Relaxed structures from a DFT study of SiH3(NMe2) adsorbed on bare β-Mo2N(001)

They can include metastable forms and reference structures, such as a clean host or a free molecule. Learned potentials proposed many of the starting structures, and made any amorphous part.

A slab (C2H9Mo64N33Si), relaxed in r2SCAN+rVV10 with the first 48 atoms held:
109
Lattice="12.0144 0 0 0 12.0144 0 0 0 27" pbc="T T F"
Mo 3.004 0 5
Mo 9.011 0 5
Mo 0 3.004 5
Mo 6.007 3.004 5
Mo 3.004 6.007 5
Mo 9.011 6.007 5
Mo 0 9.011 5
Mo 6.007 9.011 5
N 4.505 1.502 5.111
N 10.513 1.502 5.111
N 1.502 4.505 5.111
N 7.509 4.505 5.111
N 4.505 7.509 5.111
N 10.513 7.509 5.111
N 1.502 10.513 5.111
N 7.509 10.513 5.111
Mo 0 0 5.221
Mo 6.007 0 5.221
Mo 3.004 3.004 5.221
Mo 9.011 3.004 5.221
Mo 0 6.007 5.221
Mo 6.007 6.007 5.221
Mo 3.004 9.011 5.221
Mo 9.011 9.011 5.221
Mo 1.502 1.502 6.975
Mo 7.509 1.502 6.975
Mo 4.505 4.505 6.975
Mo 10.513 4.505 6.975
Mo 1.502 7.509 6.975
Mo 7.509 7.509 6.975
Mo 4.505 10.513 6.975
Mo 10.513 10.513 6.975
N 3.004 0 7.085
N 9.011 0 7.085
N 0 3.004 7.085
N 6.007 3.004 7.085
N 3.004 6.007 7.085
N 9.011 6.007 7.085
N 0 9.011 7.085
N 6.007 9.011 7.085
Mo 4.505 1.502 7.196
Mo 10.513 1.502 7.196
Mo 1.502 4.505 7.196
Mo 7.509 4.505 7.196
Mo 4.505 7.509 7.196
Mo 10.513 7.509 7.196
Mo 1.502 10.513 7.196
Mo 7.509 10.513 7.196
N 1.495 1.511 9.012
N 4.514 10.506 9.012
N 7.495 1.494 9.08
N 4.497 4.491 9.08
N 10.506 4.508 9.086
N 1.508 7.524 9.083
N 7.511 7.503 9.085
N 10.528 10.519 9.083
Mo 0.035 0.024 9.18
Mo 2.984 2.974 9.172
Mo 8.99 3.002 9.191
Mo 6.005 5.987 9.191
Mo 12.012 6.025 9.191
Mo 3.027 9.046 9.18
Mo 9.029 9.009 9.191
Mo 5.978 11.995 9.172
Mo 3.011 0.007 9.274
Mo 9.013 0 9.302
Mo 6.031 3.027 9.303
Mo 12.008 3.012 9.307
Mo 3.004 6.009 9.302
Mo 9.013 6.009 9.315
Mo 6.015 9.005 9.307
Mo 11.986 8.982 9.3
Mo 10.498 1.497 10.975
Mo 1.506 4.52 10.97
Mo 7.505 4.501 10.968
Mo 4.501 7.495 10.975
Mo 10.516 7.513 10.967
Mo 7.523 10.517 10.97
Mo 1.553 1.42 11.122
Mo 4.492 1.488 11.086
Mo 7.584 1.546 11.067
Mo 10.542 4.481 11.066
Mo 4.55 4.581 11.067
Mo 1.466 7.437 11.068
Mo 7.484 7.538 11.066
Mo 1.525 10.536 11.073
Mo 10.44 10.477 11.068
Mo 4.423 10.565 11.122
N 2.999 3.08 11.273
N 2.998 8.923 11.294
N 6.083 12.01 11.273
N 11.927 12.009 11.294
N 9.03 3.041 11.398
N 6.044 6.026 11.398
N 11.981 5.992 11.398
N 8.995 8.978 11.397
Si 2.997 12.008 12.55
H 1.704 1.165 12.922
H 4.166 10.715 12.922
H 1.815 10.826 12.95
N 4.128 1.124 13.447
H 2.738 2.704 13.708
H 5.706 11.747 13.708
C 5.307 0.626 14.174
H 6.081 1.401 14.172
C 3.632 2.304 14.174
H 4.407 3.077 14.171
H 5.04 0.404 15.214
H 3.41 2.038 15.214

A slab (C2H9Mo64N33Si), relaxed in r2SCAN+rVV10 with the first 48 atoms held:
109
Lattice="12.0144 0 0 0 12.0144 0 0 0 27" pbc="T T F"
Mo 3.004 0 5
Mo 9.011 0 5
Mo 0 3.004 5
Mo 6.007 3.004 5
Mo 3.004 6.007 5
Mo 9.011 6.007 5
Mo 0 9.011 5
Mo 6.007 9.011 5
N 4.505 1.502 5.111
N 10.513 1.502 5.111
N 1.502 4.505 5.111
N 7.509 4.505 5.111
N 4.505 7.509 5.111
N 10.513 7.509 5.111
N 1.502 10.513 5.111
N 7.509 10.513 5.111
Mo 0 0 5.221
Mo 6.007 0 5.221
Mo 3.004 3.004 5.221
Mo 9.011 3.004 5.221
Mo 0 6.007 5.221
Mo 6.007 6.007 5.221
Mo 3.004 9.011 5.221
Mo 9.011 9.011 5.221
Mo 1.502 1.502 6.975
Mo 7.509 1.502 6.975
Mo 4.505 4.505 6.975
Mo 10.513 4.505 6.975
Mo 1.502 7.509 6.975
Mo 7.509 7.509 6.975
Mo 4.505 10.513 6.975
Mo 10.513 10.513 6.975
N 3.004 0 7.085
N 9.011 0 7.085
N 0 3.004 7.085
N 6.007 3.004 7.085
N 3.004 6.007 7.085
N 9.011 6.007 7.085
N 0 9.011 7.085
N 6.007 9.011 7.085
Mo 4.505 1.502 7.196
Mo 10.513 1.502 7.196
Mo 1.502 4.505 7.196
Mo 7.509 4.505 7.196
Mo 4.505 7.509 7.196
Mo 10.513 7.509 7.196
Mo 1.502 10.513 7.196
Mo 7.509 10.513 7.196
N 1.494 1.51 9.029
N 4.512 10.506 9.034
N 7.497 1.494 9.076
N 4.5 4.492 9.077
N 10.508 4.51 9.085
N 1.51 7.521 9.076
N 7.513 7.505 9.085
N 10.526 10.518 9.077
Mo 0.018 0.031 9.167
Mo 2.972 2.985 9.169
Mo 8.993 3.006 9.188
Mo 6.011 5.988 9.189
Mo 12.012 6.025 9.188
Mo 3.034 9.027 9.171
Mo 9.03 9.008 9.189
Mo 5.991 11.985 9.171
Mo 9.016 0.003 9.299
Mo 6.053 3.047 9.289
Mo 12.006 3.013 9.309
Mo 3.001 6.002 9.3
Mo 9.011 6.007 9.316
Mo 6.015 9.003 9.309
Mo 11.971 8.965 9.289
Mo 3.008 12.011 9.265
Mo 4.467 1.471 11.032
Mo 10.495 1.498 10.975
Mo 1.505 4.524 10.976
Mo 7.504 4.501 10.969
Mo 4.503 7.486 10.972
Mo 10.517 7.514 10.969
Mo 7.532 10.515 10.972
Mo 1.533 10.552 11.032
Mo 1.561 1.446 11.123
Mo 7.579 1.538 11.061
Mo 10.54 4.478 11.066
Mo 4.541 4.566 11.064
Mo 1.465 7.44 11.061
Mo 7.478 7.54 11.068
Mo 4.469 10.549 11.13
Mo 10.451 10.476 11.063
N 11.93 0.009 11.278
N 2.995 3.09 11.281
N 3.009 8.924 11.278
N 6.094 12.009 11.278
N 9.023 3.039 11.395
N 6.041 6.017 11.396
N 11.979 5.995 11.395
N 9.001 8.976 11.396
Si 2.996 0.008 12.511
H 4.221 1.317 12.806
H 1.685 10.801 12.806
H 1.87 1.137 13.037
N 4.09 10.926 13.469
H 5.674 0.298 13.715
H 2.698 9.348 13.716
H 4.353 8.992 14.239
C 3.574 9.761 14.205
H 6.027 10.655 14.229
C 5.26 11.435 14.202
H 3.315 10.046 15.231
H 4.98 11.69 15.23

A slab (C2H9Mo64N33Si), relaxed in rev-vdW-DF2 with the first 48 atoms held:
109
Lattice="12.0456 0 0 0 12.0456 0 0 0 27.0702" pbc="T T F"
Mo 3.012 0 5.013
Mo 9.034 0 5.013
Mo 0 3.012 5.013
Mo 6.023 3.012 5.013
Mo 3.012 6.023 5.013
Mo 9.034 6.023 5.013
Mo 0 9.034 5.013
Mo 6.023 9.034 5.013
N 4.517 1.506 5.124
N 10.54 1.506 5.124
N 1.506 4.517 5.124
N 7.529 4.517 5.124
N 4.517 7.529 5.124
N 10.54 7.529 5.124
N 1.506 10.54 5.124
N 7.529 10.54 5.124
Mo 0 0 5.235
Mo 6.023 0 5.235
Mo 3.012 3.012 5.235
Mo 9.034 3.012 5.235
Mo 0 6.023 5.235
Mo 6.023 6.023 5.235
Mo 3.012 9.034 5.235
Mo 9.034 9.034 5.235
Mo 1.506 1.506 6.993
Mo 7.529 1.506 6.993
Mo 4.517 4.517 6.993
Mo 10.54 4.517 6.993
Mo 1.506 7.529 6.993
Mo 7.529 7.529 6.993
Mo 4.517 10.54 6.993
Mo 10.54 10.54 6.993
N 3.012 0 7.103
N 9.034 0 7.103
N 0 3.012 7.103
N 6.023 3.012 7.103
N 3.012 6.023 7.103
N 9.034 6.023 7.103
N 0 9.034 7.103
N 6.023 9.034 7.103
Mo 4.517 1.506 7.215
Mo 10.54 1.506 7.215
Mo 1.506 4.517 7.215
Mo 7.529 4.517 7.215
Mo 4.517 7.529 7.215
Mo 10.54 7.529 7.215
Mo 1.506 10.54 7.215
Mo 7.529 10.54 7.215
N 1.5 1.513 9.04
N 4.524 10.534 9.04
N 7.517 1.499 9.105
N 4.511 4.506 9.105
N 10.535 4.519 9.11
N 1.51 7.54 9.107
N 7.53 7.524 9.109
N 10.551 10.545 9.107
Mo 0.03 0.019 9.206
Mo 2.996 2.984 9.203
Mo 9.02 3.01 9.211
Mo 6.021 6.009 9.211
Mo 12.044 6.035 9.211
Mo 9.047 9.033 9.211
Mo 3.031 9.064 9.206
Mo 5.996 12.03 9.203
Mo 3.019 0.008 9.29
Mo 9.036 0 9.323
Mo 6.039 3.028 9.321
Mo 12.042 3.017 9.326
Mo 3.011 6.024 9.323
Mo 9.035 6.024 9.332
Mo 6.028 9.031 9.326
Mo 12.024 9.013 9.316
Mo 10.525 1.505 11.016
Mo 1.505 4.533 11.011
Mo 7.524 4.513 11.007
Mo 4.516 7.513 11.016
Mo 10.543 7.531 11.006
Mo 7.544 10.54 11.011
Mo 4.506 1.494 11.123
Mo 7.593 1.544 11.098
Mo 10.561 4.498 11.098
Mo 4.555 4.582 11.098
Mo 1.473 7.468 11.1
Mo 7.509 7.55 11.098
Mo 10.479 10.508 11.1
Mo 1.526 10.56 11.101
Mo 1.553 1.433 11.151
Mo 4.444 10.587 11.151
N 3.006 3.083 11.309
N 3.007 8.955 11.323
N 6.094 12.04 11.309
N 11.966 12.042 11.322
N 9.047 3.043 11.413
N 6.054 6.036 11.413
N 12.016 6.012 11.412
N 9.024 9.005 11.411
Si 3.002 12.036 12.597
H 1.708 1.167 12.962
H 4.178 10.742 12.962
H 1.814 10.848 12.99
N 4.145 1.132 13.49
H 2.74 2.713 13.749
H 5.726 11.773 13.748
C 5.322 0.625 14.222
H 6.103 1.404 14.232
C 3.638 2.309 14.222
H 4.417 3.091 14.232
H 5.046 0.392 15.266
H 3.406 2.034 15.267

A slab (C2H9Mo64N33Si), relaxed in vdW-DF2 with the first 48 atoms held:
109
Lattice="12.3616 0 0 0 12.3616 0 0 0 27.7803" pbc="T T F"
Mo 3.091 0 5.144
Mo 9.271 0 5.144
Mo 0 3.091 5.144
Mo 6.181 3.091 5.144
Mo 3.091 6.181 5.144
Mo 9.271 6.181 5.144
Mo 0 9.271 5.144
Mo 6.181 9.271 5.144
N 4.635 1.545 5.259
N 10.817 1.545 5.259
N 1.545 4.635 5.259
N 7.726 4.635 5.259
N 4.635 7.726 5.259
N 10.817 7.726 5.259
N 1.545 10.817 5.259
N 7.726 10.817 5.259
Mo 0 0 5.372
Mo 6.181 0 5.372
Mo 3.091 3.091 5.372
Mo 9.271 3.091 5.372
Mo 0 6.181 5.372
Mo 6.181 6.181 5.372
Mo 3.091 9.271 5.372
Mo 9.271 9.271 5.372
Mo 1.545 1.545 7.177
Mo 7.726 1.545 7.177
Mo 4.635 4.635 7.177
Mo 10.817 4.635 7.177
Mo 1.545 7.726 7.177
Mo 7.726 7.726 7.177
Mo 4.635 10.817 7.177
Mo 10.817 10.817 7.177
N 3.091 0 7.29
N 9.271 0 7.29
N 0 3.091 7.29
N 6.181 3.091 7.29
N 3.091 6.181 7.29
N 9.271 6.181 7.29
N 0 9.271 7.29
N 6.181 9.271 7.29
Mo 4.635 1.545 7.404
Mo 10.817 1.545 7.404
Mo 1.545 4.635 7.404
Mo 7.726 4.635 7.404
Mo 4.635 7.726 7.404
Mo 10.817 7.726 7.404
Mo 1.545 10.817 7.404
Mo 7.726 10.817 7.404
N 1.536 1.557 9.277
N 4.648 10.807 9.277
N 7.706 1.533 9.362
N 4.623 4.616 9.363
N 10.812 4.637 9.368
N 1.556 7.746 9.365
N 7.727 7.721 9.368
N 10.836 10.827 9.365
Mo 0.044 0.025 9.461
Mo 3.067 3.051 9.46
Mo 9.252 3.087 9.465
Mo 0 6.198 9.464
Mo 6.177 6.162 9.465
Mo 3.115 9.315 9.461
Mo 9.289 9.272 9.464
Mo 6.141 12.339 9.46
Mo 3.097 0.007 9.56
Mo 9.273 0.001 9.612
Mo 6.21 3.119 9.613
Mo 12.357 3.098 9.618
Mo 3.091 6.183 9.612
Mo 9.273 6.183 9.624
Mo 12.33 9.24 9.611
Mo 6.188 9.266 9.618
Mo 10.806 1.533 11.321
Mo 1.557 4.647 11.317
Mo 7.722 4.632 11.315
Mo 4.624 7.716 11.321
Mo 10.82 7.729 11.314
Mo 7.737 10.828 11.317
Mo 4.621 1.53 11.432
Mo 7.813 1.61 11.409
Mo 10.847 4.608 11.411
Mo 4.701 4.723 11.409
Mo 1.488 7.641 11.411
Mo 7.698 7.757 11.41
Mo 1.566 10.837 11.42
Mo 10.731 10.759 11.411
Mo 1.621 1.445 11.462
Mo 4.535 10.893 11.462
N 6.266 0.001 11.608
N 3.092 3.175 11.608
N 3.079 9.178 11.616
N 12.268 12.351 11.616
N 9.296 3.135 11.732
N 6.225 6.206 11.732
N 12.32 6.159 11.731
N 9.249 9.23 11.731
Si 3.074 12.346 12.99
H 1.768 1.195 13.275
H 4.283 11.039 13.275
H 1.956 11.229 13.435
N 4.187 1.096 13.95
H 2.807 2.713 14.197
H 5.802 12.076 14.196
C 5.37 0.572 14.698
C 3.664 2.281 14.699
H 6.126 1.36 14.765
H 4.453 3.036 14.763
H 5.077 0.283 15.715
H 3.377 1.989 15.716

A slab (C2H9Mo64N33Si), relaxed in rev-vdW-DF2 with the first 48 atoms held:
109
Lattice="12.0456 0 0 0 12.0456 0 0 0 27.0702" pbc="T T F"
Mo 3.012 0 5.013
Mo 9.034 0 5.013
Mo 0 3.012 5.013
Mo 6.023 3.012 5.013
Mo 3.012 6.023 5.013
Mo 9.034 6.023 5.013
Mo 0 9.034 5.013
Mo 6.023 9.034 5.013
N 4.517 1.506 5.124
N 10.54 1.506 5.124
N 1.506 4.517 5.124
N 7.529 4.517 5.124
N 4.517 7.529 5.124
N 10.54 7.529 5.124
N 1.506 10.54 5.124
N 7.529 10.54 5.124
Mo 0 0 5.235
Mo 6.023 0 5.235
Mo 3.012 3.012 5.235
Mo 9.034 3.012 5.235
Mo 0 6.023 5.235
Mo 6.023 6.023 5.235
Mo 3.012 9.034 5.235
Mo 9.034 9.034 5.235
Mo 1.506 1.506 6.993
Mo 7.529 1.506 6.993
Mo 4.517 4.517 6.993
Mo 10.54 4.517 6.993
Mo 1.506 7.529 6.993
Mo 7.529 7.529 6.993
Mo 4.517 10.54 6.993
Mo 10.54 10.54 6.993
N 3.012 0 7.103
N 9.034 0 7.103
N 0 3.012 7.103
N 6.023 3.012 7.103
N 3.012 6.023 7.103
N 9.034 6.023 7.103
N 0 9.034 7.103
N 6.023 9.034 7.103
Mo 4.517 1.506 7.215
Mo 10.54 1.506 7.215
Mo 1.506 4.517 7.215
Mo 7.529 4.517 7.215
Mo 4.517 7.529 7.215
Mo 10.54 7.529 7.215
Mo 1.506 10.54 7.215
Mo 7.529 10.54 7.215
N 1.499 1.512 9.057
N 7.521 1.499 9.101
N 4.514 4.507 9.102
N 10.536 4.521 9.109
N 1.512 7.536 9.101
N 7.532 7.525 9.109
N 4.523 10.534 9.064
N 10.55 10.543 9.102
Mo 0.015 0.026 9.195
Mo 2.986 2.997 9.196
Mo 9.022 3.014 9.209
Mo 6.026 6.009 9.21
Mo 12.044 6.035 9.209
Mo 3.036 9.048 9.2
Mo 9.049 9.031 9.209
Mo 6.009 12.021 9.2
Mo 9.039 0.003 9.321
Mo 6.061 3.047 9.306
Mo 12.039 3.018 9.327
Mo 3.009 6.018 9.321
Mo 9.034 6.023 9.334
Mo 6.029 9.028 9.329
Mo 12.01 8.996 9.306
Mo 3.015 12.042 9.281
Mo 10.52 1.507 11.016
Mo 1.505 4.536 11.016
Mo 7.524 4.513 11.008
Mo 4.519 7.505 11.012
Mo 10.544 7.533 11.008
Mo 7.552 10.538 11.011
Mo 4.48 1.477 11.063
Mo 7.586 1.538 11.094
Mo 10.561 4.496 11.099
Mo 4.548 4.566 11.096
Mo 1.474 7.471 11.093
Mo 7.505 7.552 11.1
Mo 10.491 10.509 11.096
Mo 1.534 10.578 11.063
Mo 1.553 1.459 11.151
Mo 4.488 10.569 11.164
N 11.967 0.011 11.311
N 3.002 3.09 11.312
N 3.017 8.954 11.31
N 6.103 12.04 11.311
N 9.041 3.042 11.41
N 6.052 6.028 11.41
N 12.014 6.015 11.41
N 9.029 9.005 11.409
Si 3 0.011 12.555
H 4.23 1.328 12.849
H 1.683 10.826 12.848
H 1.865 1.144 13.074
N 4.108 10.949 13.507
H 5.689 0.309 13.758
H 2.702 9.368 13.755
C 3.583 9.785 14.249
H 4.365 9.008 14.295
H 6.047 10.692 14.297
C 5.27 11.474 14.251
H 3.317 10.081 15.279
H 4.973 11.74 15.281

A slab (C2H9Mo64N33Si), relaxed in vdW-DF2 with the first 48 atoms held:
109
Lattice="12.3616 0 0 0 12.3616 0 0 0 27.7803" pbc="T T F"
Mo 3.091 0 5.144
Mo 9.271 0 5.144
Mo 0 3.091 5.144
Mo 6.181 3.091 5.144
Mo 3.091 6.181 5.144
Mo 9.271 6.181 5.144
Mo 0 9.271 5.144
Mo 6.181 9.271 5.144
N 4.635 1.545 5.259
N 10.817 1.545 5.259
N 1.545 4.635 5.259
N 7.726 4.635 5.259
N 4.635 7.726 5.259
N 10.817 7.726 5.259
N 1.545 10.817 5.259
N 7.726 10.817 5.259
Mo 0 0 5.372
Mo 6.181 0 5.372
Mo 3.091 3.091 5.372
Mo 9.271 3.091 5.372
Mo 0 6.181 5.372
Mo 6.181 6.181 5.372
Mo 3.091 9.271 5.372
Mo 9.271 9.271 5.372
Mo 1.545 1.545 7.177
Mo 7.726 1.545 7.177
Mo 4.635 4.635 7.177
Mo 10.817 4.635 7.177
Mo 1.545 7.726 7.177
Mo 7.726 7.726 7.177
Mo 4.635 10.817 7.177
Mo 10.817 10.817 7.177
N 3.091 0 7.29
N 9.271 0 7.29
N 0 3.091 7.29
N 6.181 3.091 7.29
N 3.091 6.181 7.29
N 9.271 6.181 7.29
N 0 9.271 7.29
N 6.181 9.271 7.29
Mo 4.635 1.545 7.404
Mo 10.817 1.545 7.404
Mo 1.545 4.635 7.404
Mo 7.726 4.635 7.404
Mo 4.635 7.726 7.404
Mo 10.817 7.726 7.404
Mo 1.545 10.817 7.404
Mo 7.726 10.817 7.404
N 1.534 1.557 9.302
N 4.644 10.808 9.309
Mo 0.021 0.034 9.446
N 7.71 1.533 9.356
Mo 3.056 3.069 9.446
N 4.627 4.619 9.356
N 10.812 4.64 9.366
N 1.558 7.742 9.355
N 7.73 7.722 9.366
N 10.833 10.825 9.356
Mo 9.255 3.091 9.459
Mo 0 6.198 9.459
Mo 6.182 6.163 9.46
Mo 3.125 9.29 9.453
Mo 9.29 9.27 9.46
Mo 6.162 12.327 9.454
Mo 3.095 12.358 9.546
Mo 9.276 0.003 9.606
Mo 6.237 3.144 9.594
Mo 12.351 3.101 9.617
Mo 3.087 6.176 9.606
Mo 9.271 6.181 9.625
Mo 12.308 9.215 9.594
Mo 6.192 9.261 9.618
Mo 10.798 1.537 11.321
Mo 7.719 4.629 11.317
Mo 1.553 4.654 11.321
Mo 4.629 7.705 11.317
Mo 10.823 7.733 11.317
Mo 7.747 10.823 11.317
Mo 4.586 1.508 11.374
Mo 7.806 1.599 11.402
Mo 10.846 4.606 11.41
Mo 4.69 4.706 11.403
Mo 1.491 7.646 11.402
Mo 7.695 7.756 11.411
Mo 10.746 10.761 11.403
Mo 1.583 10.866 11.374
Mo 1.611 1.48 11.455
Mo 4.588 10.864 11.467
N 12.264 0.009 11.601
N 3.082 3.188 11.602
N 3.093 9.172 11.606
N 6.281 12.359 11.607
N 9.288 3.135 11.728
N 6.223 6.195 11.728
N 12.317 6.164 11.728
N 9.257 9.229 11.728
Si 3.078 0.012 12.92
H 4.314 1.339 13.171
H 1.751 11.139 13.171
H 1.974 1.116 13.438
N 4.17 11.281 13.92
H 5.78 0.308 14.173
H 2.781 9.672 14.172
C 3.629 10.113 14.683
C 5.339 11.822 14.683
H 4.415 9.358 14.777
H 6.093 11.034 14.777
H 3.321 10.429 15.686
H 5.024 12.129 15.687
